Relaxed structures: Ia-3 Sc2O3(100) on P42/mcm AgTaF6(001)

1 cell of Sc2O3(100) on 4 of AgTaF6(001), with [010] along [100]; the film is strained by +0.6% and +0.6% in the plane and −0.5% along its normal. The learned potential PET-MAD placed the film on the substrate, for up to three pairs of terminations. DFT then relaxed up to 6 Å on each side of the interface, with the rest of the substrate held and the rest of the film rigid, and the same atoms of each slab alone.

The interface (16 Ag, 96 F, 96 O, 64 Sc and 16 Ta atoms), relaxed in r2SCAN+rVV10:
288
Lattice="9.9017 0 0 0 9.9017 0 0 0 51.84" pbc="T T F"
F 1.515 1.601 6.602
F 6.466 1.601 6.602
F 3.444 8.215 6.574
F 8.395 8.215 6.574
Ag 4.938 9.872 6.614
Ag 9.889 9.872 6.614
F 3.377 3.413 6.679
F 8.328 3.413 6.679
F 1.556 6.421 6.671
F 6.507 6.421 6.671
Ta 2.377 2.606 8.031
Ta 7.328 2.606 8.031
Ta 2.572 7.228 8.011
Ta 7.523 7.228 8.011
F 1.014 3.895 8.107
F 5.965 3.895 8.107
F 3.929 5.933 8.089
F 8.88 5.933 8.089
F 3.671 1.172 8.198
F 8.622 1.172 8.198
F 1.297 8.677 8.172
F 6.248 8.677 8.172
F 3.621 8.28 9.241
F 8.572 8.28 9.241
F 1.346 1.55 9.271
F 6.297 1.55 9.271
F 3.324 3.495 9.408
F 8.275 3.495 9.408
F 1.631 6.356 9.403
F 6.582 6.356 9.403
Ag 4.936 4.941 10.39
Ag 9.887 4.941 10.39
Ag 4.923 9.88 10.42
Ag 9.874 9.88 10.42
F 3.435 1.516 11.384
F 8.386 1.516 11.384
F 1.516 3.435 11.384
F 6.466 3.435 11.384
F 3.435 6.466 11.384
F 8.386 6.466 11.384
F 1.516 8.386 11.384
F 6.466 8.386 11.384
F 1.121 1.121 12.723
F 6.072 1.121 12.723
Ta 2.475 2.475 12.723
Ta 7.426 2.475 12.723
F 3.829 3.829 12.723
F 8.78 3.829 12.723
F 1.121 6.072 12.723
F 6.072 6.072 12.723
Ta 2.475 7.426 12.723
Ta 7.426 7.426 12.723
F 3.829 8.78 12.723
F 8.78 8.78 12.723
F 3.435 1.516 14.062
F 8.386 1.516 14.062
F 1.516 3.435 14.062
F 6.466 3.435 14.062
F 3.435 6.466 14.062
F 8.386 6.466 14.062
F 1.516 8.386 14.062
F 6.466 8.386 14.062
Ag 0 0 15.042
Ag 4.951 0 15.042
Ag 0 4.951 15.042
Ag 4.951 4.951 15.042
F 1.516 1.516 16.022
F 6.466 1.516 16.022
F 3.435 3.435 16.022
F 8.386 3.435 16.022
F 1.516 6.466 16.022
F 6.466 6.466 16.022
F 3.435 8.386 16.022
F 8.386 8.386 16.022
F 3.829 1.121 17.361
F 8.78 1.121 17.361
Ta 2.475 2.475 17.361
Ta 7.426 2.475 17.361
F 1.121 3.829 17.361
F 6.072 3.829 17.361
F 3.829 6.072 17.361
F 8.78 6.072 17.361
Ta 2.475 7.426 17.361
Ta 7.426 7.426 17.361
F 1.121 8.78 17.361
F 6.072 8.78 17.361
F 6.457 1.494 18.682
F 8.362 3.409 18.73
F 3.45 3.482 18.659
F 1.581 6.467 18.739
F 6.484 6.47 18.715
F 3.423 8.398 18.681
F 8.382 8.443 18.656
F 1.588 1.562 18.783
Ag 0.036 4.928 19.537
Ag 4.857 0.128 19.691
Ag 4.752 5.131 19.723
Ag 0.328 9.565 20.009
F 8.553 6.663 20.487
F 8.485 1.342 20.747
F 6.415 3.234 20.692
F 6.353 8.403 20.755
F 2.039 4.268 20.882
F 3.881 2.263 20.952
F 3.734 6.959 21.016
F 1.249 7.757 21.184
F 3.141 9.429 21.217
F 1.142 1.741 21.52
F 8.883 3.864 21.497
F 6.218 5.863 21.543
Ta 7.427 7.291 21.862
Ta 7.598 2.513 21.959
Ta 2.52 2.871 22.061
F 8.61 8.774 22.119
F 6.467 1.076 22.388
Ta 2.802 7.899 22.406
F 3.633 4.112 23.014
F 8.386 6.187 23.072
F 1.369 9.248 23.184
F 6.74 3.596 23.273
F 3.062 1.635 23.422
F 8.867 2.107 23.433
F 1.25 3.611 23.419
F 4.017 6.532 23.393
F 1.625 6.642 23.429
F 6.393 7.858 23.413
O 3.723 8.926 23.664
Ag 9.366 8.403 24.44
Sc 2.702 5.227 24.838
Sc 2.397 0.157 24.917
Ag 6.751 5.379 24.899
Sc 9.833 3.016 25.195
Sc 4.971 8.12 25.162
O 1.596 1.796 25.776
O 8.424 4.269 25.834
O 3.883 4.115 25.94
O 3.288 6.747 25.896
O 6.357 9.397 25.9
O 8.8 7.097 26.023
O 1.114 9.058 25.995
O 1.19 4.486 26.061
O 5.937 6.801 26.348
O 3.743 9.393 26.305
O 8.852 1.8 26.415
Sc 9.529 5.64 27.087
Sc 7.453 8.056 27.108
Sc 2.519 3.101 27.171
Sc 5.292 0.423 27.322
Sc 0.34 0.612 27.256
Sc 7.612 3.132 27.304
Sc 4.586 5.582 27.252
Sc 2.402 8.013 27.274
O 3.778 1.693 28.105
O 6.149 4.481 28.13
O 1.158 6.604 28.146
O 8.71 9.447 28.163
O 6.464 1.766 28.442
O 1.113 2.176 28.491
O 8.858 4.064 28.516
O 3.833 7.102 28.532
O 3.43 4.375 28.62
O 8.359 6.739 28.607
O 6.015 8.959 28.558
O 1.491 9.334 28.663
Sc 4.956 3.086 29.278
Sc 9.857 8.015 29.307
Sc 7.435 0.246 29.654
Sc 2.468 0.976 29.654
Sc 7.429 5.238 29.656
Sc 2.455 5.913 29.665
Sc 0.016 3.093 30.016
Sc 4.93 8.023 30.038
O 8.372 1.781 30.708
O 1.505 4.39 30.708
O 6.459 6.737 30.707
O 3.421 9.334 30.706
O 3.857 2.137 30.816
O 6.022 4.032 30.815
O 1.062 7.084 30.818
O 8.816 8.989 30.818
O 1.169 1.692 31.176
O 8.711 4.478 31.176
O 3.762 6.64 31.175
O 6.118 9.431 31.177
Sc 4.587 0.611 32.1
Sc 9.539 0.613 32.102
Sc 2.464 3.086 32.099
Sc 7.415 3.087 32.103
Sc 0.341 5.559 32.101
Sc 5.292 5.56 32.101
Sc 2.465 8.034 32.101
Sc 7.417 8.036 32.1
O 6.12 1.692 33.027
O 3.761 4.478 33.026
O 8.713 6.641 33.026
O 1.166 9.431 33.024
O 8.808 2.14 33.386
O 1.073 4.032 33.387
O 6.014 7.085 33.384
O 3.864 8.989 33.384
O 3.419 1.781 33.494
O 6.458 4.39 33.493
O 1.508 6.736 33.495
O 8.372 9.336 33.496
Sc 4.939 3.086 34.199
Sc 9.891 8.035 34.197
Sc 2.462 0.255 34.548
Sc 7.415 0.964 34.548
Sc 2.464 5.205 34.548
Sc 7.414 5.915 34.548
Sc 9.891 3.085 34.899
Sc 4.939 8.037 34.898
O 1.508 1.787 35.602
O 8.371 4.383 35.6
O 3.421 6.731 35.603
O 6.456 9.341 35.602
O 6.013 2.133 35.712
O 3.866 4.038 35.713
O 8.808 7.088 35.71
O 1.071 8.983 35.709
O 8.713 1.689 36.07
O 1.167 4.481 36.072
O 6.12 6.643 36.071
O 3.76 9.429 36.07
Sc 0.341 0.609 36.996
Sc 5.292 0.608 36.996
Sc 2.466 3.085 36.995
Sc 7.415 3.083 36.996
Sc 4.588 5.564 36.996
Sc 9.538 5.562 36.995
Sc 2.464 8.038 36.997
Sc 7.415 8.037 36.994
O 3.762 1.69 37.921
O 6.117 4.48 37.919
O 1.169 6.643 37.922
O 8.712 9.428 37.92
O 1.063 2.134 38.279
O 8.815 4.038 38.279
O 3.857 7.091 38.28
O 6.024 8.983 38.282
O 6.459 1.785 38.39
O 3.421 4.385 38.39
O 8.37 6.731 38.388
O 1.507 9.341 38.388
Sc 4.942 3.096 39.07
Sc 9.873 8.024 39.092
Sc 7.42 0.255 39.429
Sc 2.44 0.978 39.428
Sc 7.423 5.216 39.447
Sc 2.438 5.865 39.428
Sc 0.051 3.137 39.779
Sc 4.933 7.999 39.795
O 8.414 1.806 40.416
O 3.841 2.146 40.523
O 1.549 4.374 40.502
O 6.448 6.74 40.508
O 6.046 4.027 40.583
O 1.044 7.062 40.565
O 3.418 9.308 40.606
O 8.763 8.972 40.656
O 1.173 1.666 40.912
O 8.74 4.534 40.945
O 3.735 6.6 40.946
O 6.096 9.398 40.976
Sc 4.543 0.758 41.711
Sc 9.58 0.692 41.82
Sc 7.53 3.109 41.805
Sc 2.318 7.925 41.769
Sc 5.176 5.448 41.871
Sc 7.322 8.06 41.881
Sc 2.405 3.052 42.104
Sc 0.454 5.385 42.065
O 6.128 1.715 42.593
O 1.045 9.327 42.636
O 3.932 4.249 42.803
O 8.753 6.588 43.046
O 8.725 2.01 43.105
O 0.978 3.897 43.079
O 3.518 1.579 43.203
O 5.988 6.976 43.174
O 6.597 4.321 43.289
O 1.521 6.842 43.266
O 8.198 9.165 43.547
Sc 0.103 8.089 43.734
Sc 4.96 2.819 43.879
Sc 7.343 1.073 44.084
Sc 7.239 5.897 44.062
O 6.155 2.044 45.248

The strained slab of Ia-3 Sc2O3(100) alone (96 O and 64 Sc atoms), relaxed in r2SCAN+rVV10:
160
Lattice="9.9017 0 0 0 9.9017 0 0 0 34.56" pbc="T T F"
O 3.712 9.087 6.573
Sc 2.508 0.152 7.73
Sc 2.627 5.22 7.768
Sc 4.9 8.308 7.945
Sc 9.776 3.043 8.096
O 1.676 1.96 8.292
O 3.261 6.803 8.539
O 8.362 4.292 8.56
O 6.35 9.548 8.62
O 3.881 4.149 8.656
O 1.146 9.119 8.733
O 1.133 4.533 8.815
O 8.901 7.225 8.752
O 5.928 6.882 9.025
O 8.833 1.809 9.193
O 3.737 9.414 9.224
Sc 7.465 8.073 9.717
Sc 9.431 5.737 9.774
Sc 4.687 5.678 9.95
Sc 0.294 0.538 10.007
Sc 2.535 3.076 9.956
Sc 7.55 3.201 10.044
Sc 2.347 8.027 10.022
Sc 5.32 0.463 10.111
O 3.769 1.728 10.852
O 6.13 4.522 10.878
O 1.136 6.6 10.887
O 8.698 9.459 10.911
O 6.453 1.817 11.219
O 1.103 2.165 11.179
O 3.828 7.103 11.244
O 8.821 4.061 11.261
O 3.416 4.388 11.327
O 8.315 6.755 11.322
O 6.024 8.979 11.304
O 1.46 9.328 11.418
Sc 4.939 3.124 12.03
Sc 9.82 7.997 12.045
Sc 7.427 0.251 12.394
Sc 2.453 0.972 12.4
Sc 7.426 5.258 12.396
Sc 2.446 5.916 12.382
Sc 9.895 3.106 12.737
Sc 4.928 8.031 12.758
O 8.362 1.788 13.442
O 1.495 4.398 13.442
O 6.449 6.745 13.441
O 3.41 9.341 13.439
O 3.847 2.145 13.549
O 6.011 4.04 13.549
O 1.052 7.092 13.551
O 8.806 8.997 13.552
O 1.159 1.7 13.91
O 8.7 4.486 13.909
O 3.752 6.648 13.909
O 6.107 9.439 13.911
Sc 4.577 0.619 14.834
Sc 9.529 0.621 14.835
Sc 2.454 3.094 14.833
Sc 7.405 3.095 14.836
Sc 0.331 5.566 14.835
Sc 5.282 5.567 14.835
Sc 2.454 8.041 14.835
Sc 7.407 8.043 14.834
O 6.109 1.7 15.761
O 3.751 4.485 15.759
O 8.703 6.649 15.76
O 1.156 9.439 15.758
O 8.798 2.147 16.12
O 1.063 4.04 16.121
O 6.003 7.093 16.118
O 3.854 8.996 16.118
O 3.409 1.788 16.227
O 6.448 4.398 16.227
O 1.498 6.744 16.229
O 8.361 9.344 16.229
Sc 4.929 3.094 16.933
Sc 9.88 8.043 16.931
Sc 2.452 0.262 17.281
Sc 7.405 0.972 17.282
Sc 2.454 5.213 17.282
Sc 7.404 5.923 17.281
Sc 9.881 3.093 17.633
Sc 4.929 8.045 17.632
O 1.498 1.794 18.335
O 8.361 4.391 18.334
O 3.411 6.739 18.336
O 6.446 9.349 18.336
O 6.003 2.141 18.446
O 3.855 4.046 18.446
O 8.798 7.096 18.444
O 1.061 8.991 18.443
O 8.703 1.697 18.804
O 1.157 4.488 18.805
O 6.11 6.651 18.804
O 3.749 9.437 18.804
Sc 0.331 0.617 19.73
Sc 5.281 0.616 19.73
Sc 2.456 3.093 19.729
Sc 7.405 3.091 19.73
Sc 4.578 5.572 19.73
Sc 9.528 5.57 19.728
Sc 2.454 8.046 19.731
Sc 7.405 8.045 19.727
O 3.752 1.698 20.654
O 6.107 4.488 20.653
O 1.159 6.651 20.656
O 8.702 9.436 20.654
O 1.053 2.142 21.012
O 8.805 4.045 21.013
O 3.847 7.098 21.014
O 6.014 8.99 21.015
O 6.449 1.793 21.123
O 3.411 4.393 21.124
O 8.36 6.739 21.122
O 1.497 9.349 21.122
Sc 4.931 3.104 21.804
Sc 9.863 8.031 21.825
Sc 7.409 0.263 22.162
Sc 2.43 0.986 22.161
Sc 7.412 5.224 22.18
Sc 2.427 5.873 22.162
Sc 0.041 3.145 22.513
Sc 4.922 8.007 22.529
O 8.403 1.814 23.149
O 1.538 4.382 23.236
O 6.438 6.748 23.242
O 3.83 2.154 23.256
O 6.035 4.035 23.317
O 1.034 7.07 23.299
O 3.408 9.316 23.34
O 8.753 8.979 23.39
O 1.163 1.674 23.646
O 8.73 4.542 23.678
O 3.725 6.608 23.679
O 6.086 9.406 23.71
Sc 4.533 0.766 24.444
Sc 7.52 3.117 24.538
Sc 2.308 7.933 24.503
Sc 9.57 0.7 24.554
Sc 5.166 5.456 24.605
Sc 7.312 8.068 24.615
Sc 2.395 3.06 24.837
Sc 0.444 5.393 24.799
O 6.118 1.723 25.326
O 1.035 9.335 25.369
O 3.922 4.257 25.537
O 8.714 2.018 25.839
O 0.968 3.905 25.813
O 8.742 6.596 25.78
O 3.508 1.587 25.937
O 5.978 6.984 25.908
O 6.587 4.328 26.022
O 1.511 6.85 26
O 8.188 9.173 26.28
Sc 0.093 8.097 26.468
Sc 4.949 2.827 26.613
Sc 7.333 1.081 26.818
Sc 7.229 5.905 26.796
O 6.145 2.052 27.982

The interface (16 Ag, 96 F, 96 O, 64 Sc and 16 Ta atoms), relaxed in r2SCAN+rVV10:
288
Lattice="9.9017 0 0 0 9.9017 0 0 0 53.76" pbc="T T F"
F 1.515 1.601 7.486
F 6.466 1.601 7.486
F 3.444 8.215 7.459
F 8.395 8.215 7.459
Ag 4.938 9.872 7.498
Ag 9.889 9.872 7.498
F 3.377 3.413 7.563
F 8.328 3.413 7.563
F 1.556 6.421 7.555
F 6.507 6.421 7.555
Ta 2.377 2.606 8.915
Ta 7.328 2.606 8.915
Ta 2.572 7.228 8.895
Ta 7.523 7.228 8.895
F 1.014 3.895 8.991
F 5.965 3.895 8.991
F 3.929 5.933 8.974
F 8.88 5.933 8.974
F 3.671 1.172 9.082
F 8.622 1.172 9.082
F 1.297 8.677 9.057
F 6.248 8.677 9.057
F 3.621 8.28 10.125
F 8.572 8.28 10.125
F 1.346 1.55 10.155
F 6.297 1.55 10.155
F 3.324 3.495 10.293
F 8.275 3.495 10.293
F 1.631 6.356 10.287
F 6.582 6.356 10.287
Ag 4.936 4.941 11.275
Ag 9.887 4.941 11.275
Ag 4.923 9.88 11.304
Ag 9.874 9.88 11.304
F 3.435 1.516 12.268
F 8.386 1.516 12.268
F 1.516 3.435 12.268
F 6.466 3.435 12.268
F 3.435 6.466 12.268
F 8.386 6.466 12.268
F 1.516 8.386 12.268
F 6.466 8.386 12.268
F 1.121 1.121 13.607
F 6.072 1.121 13.607
Ta 2.475 2.475 13.607
Ta 7.426 2.475 13.607
F 3.829 3.829 13.607
F 8.78 3.829 13.607
F 1.121 6.072 13.607
F 6.072 6.072 13.607
Ta 2.475 7.426 13.607
Ta 7.426 7.426 13.607
F 3.829 8.78 13.607
F 8.78 8.78 13.607
F 3.435 1.516 14.946
F 8.386 1.516 14.946
F 1.516 3.435 14.946
F 6.466 3.435 14.946
F 3.435 6.466 14.946
F 8.386 6.466 14.946
F 1.516 8.386 14.946
F 6.466 8.386 14.946
Ag 0 0 15.926
Ag 4.951 0 15.926
Ag 0 4.951 15.926
Ag 4.951 4.951 15.926
F 1.516 1.516 16.907
F 6.466 1.516 16.907
F 3.435 3.435 16.907
F 8.386 3.435 16.907
F 1.516 6.466 16.907
F 6.466 6.466 16.907
F 3.435 8.386 16.907
F 8.386 8.386 16.907
F 3.829 1.121 18.246
F 8.78 1.121 18.246
Ta 2.475 2.475 18.246
Ta 7.426 2.475 18.246
F 1.121 3.829 18.246
F 6.072 3.829 18.246
F 3.829 6.072 18.246
F 8.78 6.072 18.246
Ta 2.475 7.426 18.246
Ta 7.426 7.426 18.246
F 1.121 8.78 18.246
F 6.072 8.78 18.246
F 1.574 1.525 19.634
F 6.509 1.526 19.602
F 3.42 3.435 19.601
F 8.382 3.443 19.562
F 1.53 6.433 19.578
F 6.503 6.451 19.576
F 8.401 8.288 19.626
F 3.387 8.361 19.638
Ag 4.922 5.005 20.464
Ag 9.592 0.144 20.568
Ag 9.579 5.242 20.552
Ag 4.95 0.168 20.672
F 1.085 8.135 21.72
F 8.693 1.866 21.799
F 6.13 3.434 21.759
F 1.403 3.593 21.775
F 3.307 6.496 21.812
F 5.827 8.217 21.804
F 3.638 2.05 22.007
F 6.395 5.974 22.176
F 8.708 6.676 22.243
F 8.425 4.14 22.329
F 8.097 9.049 22.311
F 6.43 1.061 22.384
F 1.192 0.902 22.486
F 3.447 9.194 22.542
Ta 2.407 7.692 22.946
Ta 2.136 2.424 23.036
Ta 7.38 2.62 23.009
Ta 7.156 7.56 23.06
F 1.403 6.227 23.657
Ag 5.091 4.8 23.842
F 3.011 3.878 23.932
F 5.757 2.589 24.131
F 8.314 1.287 24.214
F 6.027 8.791 24.209
F 0.662 2.876 24.262
F 3.765 7.155 24.283
Ag 9.266 5.521 24.415
F 8.515 7.854 24.434
F 1.696 8.734 24.444
F 2.76 1.301 24.528
O 6.484 6.372 24.622
O 7.923 3.694 24.666
Sc 9.072 2.344 25.84
Sc 5.276 7.67 25.812
Sc 7.109 4.967 26.15
Sc 2.217 0.044 26.237
O 0.88 1.652 26.798
O 3.55 8.341 26.791
O 8.502 6.352 26.939
O 8.122 1.121 27.019
O 5.798 3.592 26.985
O 6.211 8.868 27.022
O 8.497 3.74 27.294
O 5.788 6.238 27.264
O 3.421 1.064 27.445
O 1 8.911 27.425
Sc 7.067 2.44 28.145
Sc 7.248 7.529 28.13
Sc 9.578 0.374 28.197
Sc 4.741 9.598 28.203
Sc 2.151 2.337 28.296
Sc 4.921 4.714 28.349
Sc 9.387 5.259 28.333
Sc 2.271 7.643 28.286
O 0.816 3.791 29.135
O 3.594 6.188 29.137
O 5.728 1.215 29.192
O 8.588 8.751 29.18
O 3.526 3.497 29.434
O 0.885 6.485 29.42
O 1.238 1.103 29.547
O 3.176 8.871 29.546
O 6.264 3.899 29.588
O 8.049 6.076 29.574
O 5.878 8.415 29.644
O 8.441 1.545 29.651
Sc 2.203 4.991 30.245
Sc 7.158 0.033 30.324
Sc 0.054 2.502 30.67
Sc 5.037 2.497 30.662
Sc 4.359 7.471 30.67
Sc 9.28 7.477 30.656
Sc 2.207 0.036 31.048
Sc 7.158 4.987 31.085
O 3.512 1.553 31.722
O 8.456 3.468 31.72
O 5.859 6.506 31.721
O 0.903 8.419 31.722
O 6.206 1.109 31.832
O 1.259 3.904 31.83
O 3.154 6.069 31.829
O 8.111 8.864 31.832
O 0.815 1.216 32.19
O 5.762 3.809 32.19
O 8.553 6.165 32.191
O 3.6 8.758 32.19
Sc 4.681 0.388 33.115
Sc 2.208 2.511 33.113
Sc 7.156 2.512 33.115
Sc 9.635 4.634 33.114
Sc 4.682 5.339 33.115
Sc 2.209 7.462 33.117
Sc 7.158 7.464 33.115
Sc 9.637 9.586 33.116
O 8.553 1.214 34.038
O 3.6 3.808 34.04
O 0.814 6.167 34.041
O 5.763 8.76 34.04
O 3.154 1.12 34.401
O 8.111 3.911 34.398
O 6.207 6.061 34.398
O 1.262 8.855 34.4
O 5.858 1.555 34.509
O 0.903 3.466 34.508
O 3.512 6.505 34.508
O 8.458 8.419 34.51
Sc 7.157 0.036 35.211
Sc 2.208 4.986 35.213
Sc 4.327 2.511 35.563
Sc 9.278 2.509 35.562
Sc 0.086 7.462 35.562
Sc 5.037 7.461 35.562
Sc 2.207 0.037 35.913
Sc 7.159 4.987 35.912
O 0.909 1.555 36.616
O 5.854 3.468 36.617
O 8.463 6.503 36.617
O 3.505 8.419 36.614
O 8.105 1.118 36.724
O 3.16 3.913 36.727
O 1.255 6.06 36.726
O 6.21 8.855 36.724
O 3.602 1.214 37.086
O 8.551 3.807 37.084
O 5.765 6.167 37.085
O 0.811 8.76 37.084
Sc 9.633 0.388 38.01
Sc 2.207 2.513 38.009
Sc 7.16 2.511 38.011
Sc 4.686 4.635 38.01
Sc 9.632 5.339 38.01
Sc 2.205 7.463 38.01
Sc 7.159 7.462 38.008
Sc 4.684 9.585 38.009
O 5.765 1.216 38.936
O 0.812 3.809 38.935
O 3.602 6.164 38.933
O 8.55 8.759 38.934
O 1.256 1.11 39.293
O 6.213 3.905 39.294
O 8.105 6.071 39.296
O 3.16 8.862 39.293
O 8.463 1.554 39.402
O 3.507 3.468 39.404
O 0.908 6.506 39.404
O 5.854 8.417 39.402
Sc 2.207 4.986 40.048
Sc 7.158 0.034 40.081
Sc 4.32 7.479 40.45
Sc 0.094 2.492 40.451
Sc 5.003 2.514 40.455
Sc 9.312 7.459 40.455
Sc 2.208 0.036 40.779
Sc 7.158 4.987 40.872
O 3.488 1.529 41.469
O 1.318 3.858 41.524
O 3.098 6.114 41.523
O 0.929 8.444 41.468
O 6.186 1.119 41.605
O 8.131 8.853 41.605
O 8.485 3.475 41.679
O 5.833 6.5 41.677
O 0.773 1.198 41.937
O 3.644 8.777 41.936
O 5.804 3.804 41.996
O 8.515 6.171 41.996
Sc 7.123 2.376 42.802
Sc 0.004 4.673 42.787
Sc 4.414 5.302 42.786
Sc 7.194 7.597 42.805
Sc 4.566 0.397 42.901
Sc 9.752 9.575 42.899
Sc 2.085 2.447 43.004
Sc 2.331 7.524 43.001
O 3.548 3.736 43.629
O 0.866 6.239 43.633
O 8.401 1.026 43.655
O 5.918 8.947 43.661
O 3.211 1.148 44.177
O 0.858 3.572 44.173
O 3.56 6.401 44.168
O 1.21 8.828 44.169
O 5.984 1.743 44.476
O 8.337 8.232 44.478
Sc 7.161 0.036 44.741
Sc 4.182 2.594 45.14
Sc 0.243 7.388 45.145
Sc 2.21 4.988 45.202
O 3.336 3.79 46.304
O 1.085 6.183 46.303

The strained slab of Ia-3 Sc2O3(100) alone (96 O and 64 Sc atoms), relaxed in r2SCAN+rVV10:
160
Lattice="9.9017 0 0 0 9.9017 0 0 0 34.56" pbc="T T F"
O 8.268 3.789 6.533
O 6.052 6.198 6.532
Sc 7.159 4.993 7.63
Sc 9.127 2.588 7.685
Sc 5.193 7.398 7.685
Sc 2.209 0.043 8.077
O 1.028 1.75 8.381
O 3.391 8.238 8.382
O 8.159 1.16 8.671
O 5.804 3.574 8.666
O 8.515 6.411 8.667
O 6.161 8.826 8.671
O 3.441 1.021 9.185
O 8.51 3.74 9.208
O 5.808 6.245 9.207
O 0.976 8.965 9.184
Sc 7.044 2.458 9.835
Sc 7.274 7.526 9.836
Sc 9.522 0.408 9.939
Sc 4.795 9.576 9.938
Sc 2.174 2.373 10.03
Sc 4.952 4.674 10.049
Sc 9.366 5.311 10.05
Sc 2.242 7.613 10.029
O 0.854 3.808 10.846
O 3.561 6.177 10.845
O 5.728 1.201 10.901
O 8.591 8.784 10.901
O 1.238 1.124 11.242
O 3.537 3.478 11.167
O 0.878 6.507 11.166
O 3.177 8.86 11.242
O 6.271 3.869 11.313
O 8.046 6.115 11.314
O 8.44 1.544 11.374
O 5.877 8.441 11.374
Sc 2.208 4.993 11.965
Sc 7.159 0.042 12.055
Sc 0.055 2.522 12.381
Sc 5.045 2.497 12.383
Sc 4.359 7.463 12.381
Sc 9.272 7.487 12.385
Sc 2.207 0.041 12.758
Sc 7.158 4.992 12.792
O 3.513 1.558 13.44
O 8.456 3.474 13.437
O 5.86 6.511 13.439
O 0.903 8.425 13.44
O 6.207 1.115 13.55
O 1.26 3.91 13.548
O 3.155 6.074 13.547
O 8.111 8.869 13.55
O 0.815 1.222 13.908
O 5.763 3.815 13.907
O 8.554 6.17 13.909
O 3.601 8.763 13.908
Sc 4.681 0.393 14.833
Sc 2.209 2.517 14.831
Sc 7.156 2.518 14.833
Sc 9.635 4.64 14.832
Sc 4.682 5.345 14.833
Sc 2.209 7.468 14.835
Sc 7.158 7.47 14.832
Sc 9.637 9.592 14.834
O 8.553 1.219 15.756
O 3.6 3.814 15.758
O 0.814 6.172 15.759
O 5.763 8.766 15.758
O 3.154 1.126 16.119
O 8.111 3.917 16.116
O 6.207 6.066 16.116
O 1.262 8.861 16.118
O 5.859 1.561 16.227
O 0.903 3.472 16.226
O 3.513 6.511 16.225
O 8.459 8.425 16.228
Sc 7.158 0.042 16.929
Sc 2.208 4.992 16.931
Sc 4.328 2.517 17.28
Sc 9.279 2.515 17.28
Sc 0.086 7.468 17.28
Sc 5.037 7.467 17.28
Sc 2.208 0.042 17.631
Sc 7.159 4.992 17.63
O 0.909 1.561 18.334
O 5.854 3.474 18.335
O 8.464 6.509 18.334
O 3.505 8.424 18.332
O 8.105 1.124 18.441
O 3.16 3.918 18.445
O 1.256 6.066 18.444
O 6.21 8.861 18.442
O 3.603 1.22 18.803
O 8.551 3.812 18.802
O 5.766 6.173 18.802
O 0.812 8.766 18.802
Sc 9.633 0.394 19.728
Sc 2.207 2.519 19.727
Sc 7.16 2.517 19.729
Sc 4.687 4.641 19.728
Sc 9.632 5.344 19.728
Sc 2.205 7.468 19.728
Sc 7.16 7.468 19.726
Sc 4.684 9.591 19.726
O 5.765 1.222 20.654
O 0.812 3.815 20.653
O 3.603 6.17 20.651
O 8.551 8.765 20.652
O 1.256 1.116 21.011
O 6.213 3.91 21.012
O 8.105 6.077 21.014
O 3.16 8.868 21.011
O 8.463 1.56 21.12
O 3.508 3.474 21.122
O 0.908 6.511 21.122
O 5.854 8.423 21.12
Sc 7.159 0.04 21.799
Sc 2.208 4.991 21.766
Sc 0.095 2.497 22.169
Sc 5.003 2.519 22.173
Sc 4.321 7.485 22.168
Sc 9.313 7.464 22.173
Sc 2.208 0.041 22.497
Sc 7.159 4.993 22.59
O 3.488 1.535 23.187
O 1.318 3.864 23.242
O 3.098 6.12 23.241
O 0.929 8.45 23.186
O 6.187 1.125 23.322
O 8.132 8.859 23.322
O 8.486 3.481 23.397
O 5.833 6.505 23.395
O 0.773 1.203 23.655
O 5.804 3.81 23.714
O 8.515 6.176 23.713
O 3.644 8.783 23.654
Sc 7.123 2.382 24.52
Sc 0.005 4.678 24.505
Sc 4.415 5.307 24.504
Sc 7.195 7.603 24.522
Sc 4.567 0.402 24.619
Sc 9.752 9.581 24.617
Sc 2.086 2.452 24.722
Sc 2.331 7.53 24.718
O 3.549 3.741 25.347
O 8.401 1.032 25.373
O 0.866 6.245 25.351
O 5.918 8.953 25.379
O 3.211 1.154 25.895
O 0.858 3.578 25.89
O 3.56 6.407 25.886
O 1.21 8.834 25.887
O 5.984 1.748 26.194
O 8.337 8.238 26.195
Sc 7.161 0.042 26.459
Sc 4.182 2.599 26.858
Sc 2.21 4.993 26.92
Sc 0.243 7.394 26.863
O 3.336 3.796 28.022
O 1.086 6.189 28.021
